Relaxed surfaces of SrAl12O19 (P63/mmc)

Miller indices refer to the conventional cell with roughly a = 5.6 Å, c = 22.2 Å. A slab's termination, or an adsorbate's site, needn't be the most stable one. Unless it was free, the lattice is the bulk crystal's, which may come from another functional.

A (10-19) slab (120 Al, 190 O and 10 Sr atoms), relaxed in r2SCAN with the first 129 atoms held:
320
Lattice="5.572 0 0 2.786 48.6488 0 0 0 27.7723" pbc="T T F"
Al 5.572 40.665 11.712
Al 5.572 1.079 11.818
Sr 2.786 28.144 11.893
Al 2.786 6.56 11.967
O 5.572 8.402 12.047
Al 5.572 21.018 12.022
O 5.572 28.015 11.958
O 2.786 42.637 12.049
O 2.786 8.435 12.062
O 1.492 13.006 12.118
O 4.08 13.006 12.118
O 4.199 32.75 12.067
O 6.945 32.75 12.067
Al 4.192 34.558 12.123
Al 6.952 34.558 12.123
O 5.572 42.513 12.056
Al 2.786 3.102 12.255
O 5.572 17.675 12.315
O 2.786 17.595 12.411
O 1.373 22.123 12.433
O 4.199 22.123 12.433
Al 2.786 44.599 12.397
O 5.572 46.458 12.428
Al 1.406 9.529 12.479
Al 4.166 9.529 12.479
O 4.08 36.511 12.532
O 7.064 36.511 12.532
O 2.786 46.45 12.464
Al 5.572 15.903 12.629
Al 5.572 37.513 12.606
O 1.268 2.319 12.65
O 4.304 2.319 12.65
Al 2.786 14.187 12.799
O 4.304 26.055 12.948
O 6.84 26.055 12.948
Al 5.572 12.471 12.969
Al 2.786 39.51 12.992
Al 1.406 18.845 13.119
Al 4.166 18.845 13.119
O 5.572 30.573 13.134
O 4.278 40.512 13.066
O 6.866 40.512 13.066
O 1.373 6.251 13.165
O 4.199 6.251 13.165
O 2.786 10.779 13.186
O 2.786 30.565 13.17
Al 5.572 32.424 13.2
O 5.572 10.699 13.283
Al 2.786 25.272 13.343
O 1.492 15.368 13.48
O 4.08 15.368 13.48
O 2.786 19.939 13.536
O 5.572 34.385 13.549
O 2.786 34.51 13.542
Al 4.166 42.464 13.475
Al 6.978 42.464 13.475
O 4.159 44.273 13.531
O 6.985 44.273 13.531
O 5.572 0.359 13.64
Al 5.572 7.356 13.576
O 5.572 19.972 13.551
Al 2.786 21.814 13.631
Sr 2.786 0.23 13.705
Al 5.572 27.295 13.779
Al 2.786 36.358 13.886
Al 5.572 45.421 13.993
Al 5.572 2.252 14.142
O 2.786 23.708 14.132
Sr 5.572 23.836 14.067
O 2.786 4.094 14.221
O 5.572 4.128 14.237
Al 2.786 16.711 14.196
O 4.159 28.442 14.242
O 6.985 28.442 14.242
O 2.786 38.205 14.231
O 5.572 38.33 14.224
O 1.294 8.699 14.292
O 4.278 8.699 14.292
Al 4.166 30.251 14.297
Al 6.978 30.251 14.297
Al 2.786 47.443 14.43
O 2.786 13.367 14.49
O 5.572 13.287 14.586
O 1.413 17.816 14.607
O 4.159 17.816 14.607
Al 5.572 40.291 14.572
O 5.572 42.143 14.638
O 2.786 42.15 14.602
Al 1.38 5.221 14.653
Al 4.192 5.221 14.653
O 4.278 32.203 14.706
O 6.866 32.203 14.706
Al 2.786 11.595 14.804
Al 2.786 33.206 14.781
O 4.304 46.66 14.825
O 6.84 46.66 14.825
Al 5.572 9.879 14.973
Al 2.786 8.163 15.143
O 1.518 21.747 15.122
O 4.054 21.747 15.122
Al 5.572 35.202 15.166
O 4.08 36.204 15.24
O 7.064 36.204 15.24
O 1.413 1.943 15.339
O 4.159 1.943 15.339
Al 1.38 14.537 15.293
Al 4.192 14.537 15.293
O 2.786 26.265 15.309
O 5.572 26.257 15.344
O 5.572 6.471 15.361
Al 2.786 28.116 15.375
O 2.786 6.392 15.457
Al 5.572 20.965 15.517
Al 4.192 38.157 15.649
Al 6.952 38.157 15.649
O 1.294 11.06 15.654
O 4.278 11.06 15.654
O 5.572 15.631 15.71
O 2.786 15.664 15.725
O 2.786 30.078 15.723
O 5.572 30.202 15.716
O 4.199 39.966 15.705
O 6.945 39.966 15.705
Al 2.786 3.048 15.75
Al 5.572 17.506 15.805
O 5.572 44.7 15.814
Sr 2.786 44.571 15.879
Al 2.786 22.987 15.954
Al 5.572 32.05 16.061
O 5.572 2.74 7.775
Al 5.572 4.503 7.957
O 5.572 26.464 7.975
O 2.786 26.449 8.2
Al 2.786 22.871 8.304
O 1.406 0.562 8.669
O 4.166 0.562 8.669
Al 4.197 27.499 8.673
Al 6.947 27.499 8.673
O 2.786 28.817 8.744
O 4.338 34.564 8.678
O 6.806 34.564 8.678
O 5.572 39.135 8.803
O 1.434 15.075 8.904
O 4.138 15.075 8.904
O 2.786 39.022 8.858
Al 1.283 2.346 9.047
Al 4.288 2.346 9.047
O 1.441 4.327 9.021
O 4.131 4.327 9.021
O 1.503 24.036 9.045
O 4.069 24.036 9.045
Al 5.572 25.068 9.104
O 5.572 28.637 9.209
Al 2.786 34.209 9.213
O 2.786 43.147 9.19
O 5.572 9.119 9.319
Al 5.572 16.044 9.355
Al 5.572 35.777 9.415
Al 2.786 48.412 9.392
Sr 2.786 8.879 9.461
Al 2.786 30.424 9.51
O 2.786 32.205 9.471
Sr 5.572 32.741 9.58
Al 2.786 5.239 9.721
Al 2.786 16.218 9.684
Al 2.786 25.354 9.71
Al 2.786 44.742 9.686
O 2.786 46.625 9.725
Al 2.786 0.144 9.826
O 5.572 12.603 9.813
O 1.264 17.361 9.763
O 4.308 17.361 9.763
O 2.786 12.66 9.893
O 4.233 37.015 9.883
O 6.911 37.015 9.883
Al 4.205 38.934 9.905
Al 6.939 38.934 9.905
Al 5.572 10.841 10.034
O 5.572 46.98 9.979
O 2.786 2.204 10.066
O 2.786 21.974 10.056
Al 1.405 13.838 10.199
Al 4.167 13.838 10.199
O 4.228 26.417 10.225
O 6.916 26.417 10.225
O 5.572 2.243 10.313
O 1.533 6.73 10.317
O 4.039 6.73 10.317
Al 5.572 7.622 10.317
Al 2.786 41.784 10.318
O 5.572 21.999 10.391
O 4.202 40.764 10.44
O 6.942 40.764 10.44
Al 5.572 18.335 10.614
O 4.049 30.301 10.749
O 7.095 30.301 10.749
Al 1.358 23.119 10.833
Al 4.214 23.119 10.833
Al 5.572 29.456 10.894
O 4.099 44.84 10.936
O 7.045 44.84 10.936
O 1.471 10.515 10.967
O 4.101 10.515 10.967
Al 2.786 20.458 10.967
O 2.786 34.842 10.963
O 5.572 34.789 11.011
Al 2.786 36.835 10.98
O 2.786 14.917 11.067
O 5.572 15.002 11.053
O 5.572 24.382 11.136
O 4.059 48.595 11.103
O 7.085 48.595 11.103
Al 4.218 46.755 11.208
Al 6.926 46.755 11.208
O 1.25 19.689 11.281
O 4.322 19.689 11.281
O 2.786 24.269 11.316
O 2.786 4.704 11.448
Al 2.786 11.761 11.438
O 2.786 38.622 11.431
O 5.572 38.811 11.413
Al 5.572 26.194 11.513
Sr 5.572 4.438 11.592
Al 5.572 44.173 11.621
Al 2.786 31.665 11.732
Al 2.786 41.092 16.056
Sr 2.786 19.554 16.224
Al 5.572 12.275 16.348
O 5.572 19.377 16.314
Al 5.572 28.613 16.305
O 2.786 34.083 16.341
O 1.489 4.398 16.418
O 4.083 4.398 16.418
O 5.572 33.892 16.351
Al 5.572 46.576 16.355
O 2.786 48.378 16.444
O 5.572 48.412 16.403
Al 5.572 3.336 16.604
O 1.495 24.122 16.611
O 4.077 24.122 16.611
Al 4.223 25.95 16.574
Al 6.92 25.95 16.574
O 5.572 9.04 16.667
O 2.786 9.063 16.689
O 1.307 13.556 16.807
O 4.265 13.556 16.807
Al 2.786 35.898 16.798
O 2.786 37.853 16.808
O 5.572 37.902 16.751
O 4.097 27.863 16.852
O 7.047 27.863 16.852
Al 5.572 43.302 16.922
O 4.065 42.339 17.034
O 7.079 42.339 17.034
Al 1.414 0.866 17.101
Al 4.158 0.866 17.101
Al 2.786 5.607 17.115
Al 5.572 7.258 17.146
O 4.228 31.918 17.322
O 6.916 31.918 17.322
O 2.786 2.1 17.378
O 1.258 17.359 17.444
O 4.314 17.359 17.444
O 2.786 21.843 17.435
Al 2.786 16.44 17.459
Al 2.786 30.977 17.508
O 4.154 46.115 17.496
O 6.99 46.115 17.496
O 5.572 2.01 17.635
Al 1.391 10.183 17.659
Al 4.181 10.183 17.659
Al 2.786 13.218 17.731
O 5.572 21.887 17.665
O 1.543 6.702 17.839
O 4.029 6.702 17.839
O 5.572 25.72 17.792
O 5.572 11.35 17.867
O 2.786 11.485 17.935
Al 5.572 23.889 17.912
Al 4.202 33.779 17.882
Al 6.942 33.779 17.882
O 4.229 35.681 17.896
O 6.915 35.681 17.896
Al 5.572 18.82 18.047
O 2.786 26.073 18.039
Al 2.786 27.967 18.109
Sr 5.572 40.043 18.137
Al 2.786 47.347 18.106
Sr 5.572 15.147 18.323
O 2.786 40.463 18.328
Al 2.786 42.276 18.28
Al 2.786 8.017 18.431
O 2.786 14.954 18.448
Al 2.786 24.296 18.428
Al 5.572 36.956 18.358
O 2.786 29.56 18.589
Al 2.786 38.572 18.561
O 5.572 43.997 18.602
O 1.347 19.767 18.715
O 4.225 19.767 18.715
Al 1.504 21.694 18.704
Al 4.068 21.694 18.704
O 4.138 48.511 18.687
O 7.006 48.511 18.687
O 2.786 33.465 18.88
O 1.499 9.08 18.982
O 4.073 9.08 18.982
O 5.572 33.653 18.985
O 1.371 23.499 19.079
O 4.201 23.499 19.079
O 4.334 38.132 19.078
O 6.81 38.132 19.078
O 2.786 43.816 19.071
Al 4.186 45.184 19.073
Al 6.958 45.184 19.073
Al 5.572 47.743 19.183
O 2.786 46.188 19.618
Al 2.786 19.541 19.826
O 5.572 46.137 19.88
O 2.786 21.329 19.97
